Relaxed crystal structures

Cu2CoGeS4 (I-42m), relaxed in PBE:
{"group": "I-42m", "cell": {"a": 5.272, "c": 10.594}, "sites": [["Cu", "4d", 0, 0.5, 0.25], ["Co", "2a", 0, 0, 0], ["Ge", "2b", 0, 0, 0.5], ["S", "8i", 0.2537, 0.2537, 0.375]]}

Li2SrGeS4 (I-42m), relaxed in PBE:
{"group": "I-42m", "cell": {"a": 6.577, "c": 7.91}, "sites": [["Li", "4d", 0, 0.5, 0.25], ["Sr", "2a", 0, 0, 0], ["Ge", "2b", 0, 0, 0.5], ["S", "8i", 0.1968, 0.1968, 0.337]]}

Si7Sb (I-42m), relaxed in PBE:
{"group": "I-42m", "cell": {"a": 5.587, "c": 11.22}, "sites": [["Si", "4d", 0, 0.5, 0.25], ["Si", "2a", 0, 0, 0], ["Sb", "2b", 0, 0, 0.5], ["Si", "8i", 0.2717, 0.2717, 0.3656]]}

SnSi7 (I-42m), relaxed in PBE:
{"group": "I-42m", "cell": {"a": 5.612, "c": 11.2}, "sites": [["Si", "4d", 0, 0.5, 0.25], ["Si", "2a", 0, 0, 0], ["Sn", "2b", 0, 0, 0.5], ["Si", "8i", 0.2672, 0.2672, 0.3688]]}

GeSi7 (I-42m), relaxed in PBE:
{"group": "I-42m", "cell": {"a": 5.501, "c": 11.002}, "sites": [["Si", "4d", 0, 0.5, 0.25], ["Si", "2a", 0, 0, 0], ["Ge", "2b", 0, 0, 0.5], ["Si", "8i", 0.2541, 0.2541, 0.3735]]}

Si7B (I-42m), relaxed in PBE:
{"group": "I-42m", "cell": {"a": 5.247, "c": 10.583}, "sites": [["Si", "4d", 0, 0.5, 0.25], ["Si", "2a", 0, 0, 0], ["B", "2b", 0, 0, 0.5], ["Si", "8i", 0.2227, 0.2227, 0.3862]]}

Si7C (I-42m), relaxed in PBE:
{"group": "I-42m", "cell": {"a": 5.2, "c": 10.291}, "sites": [["Si", "4d", 0, 0.5, 0.25], ["Si", "2a", 0, 0, 0], ["C", "2b", 0, 0, 0.5], ["Si", "8i", 0.2131, 0.2131, 0.3866]]}

Si5B2S (I-42m), relaxed in PBE:
{"group": "I-42m", "cell": {"a": 4.993, "c": 10.147}, "sites": [["B", "4d", 0, 0.5, 0.25], ["Si", "2a", 0, 0, 0], ["S", "2b", 0, 0, 0.5], ["Si", "8i", 0.2512, 0.2512, 0.3501]]}

Si5B2Se (I-42m), relaxed in PBE:
{"group": "I-42m", "cell": {"a": 5.041, "c": 10.393}, "sites": [["B", "4d", 0, 0.5, 0.25], ["Si", "2a", 0, 0, 0], ["Se", "2b", 0, 0, 0.5], ["Si", "8i", 0.2599, 0.2599, 0.3474]]}

AlSi7 (I-42m), relaxed in PBE:
{"group": "I-42m", "cell": {"a": 5.491, "c": 11.236}, "sites": [["Si", "4d", 0, 0.5, 0.25], ["Si", "2a", 0, 0, 0], ["Al", "2b", 0, 0, 0.5], ["Si", "8i", 0.2576, 0.2576, 0.3718]]}
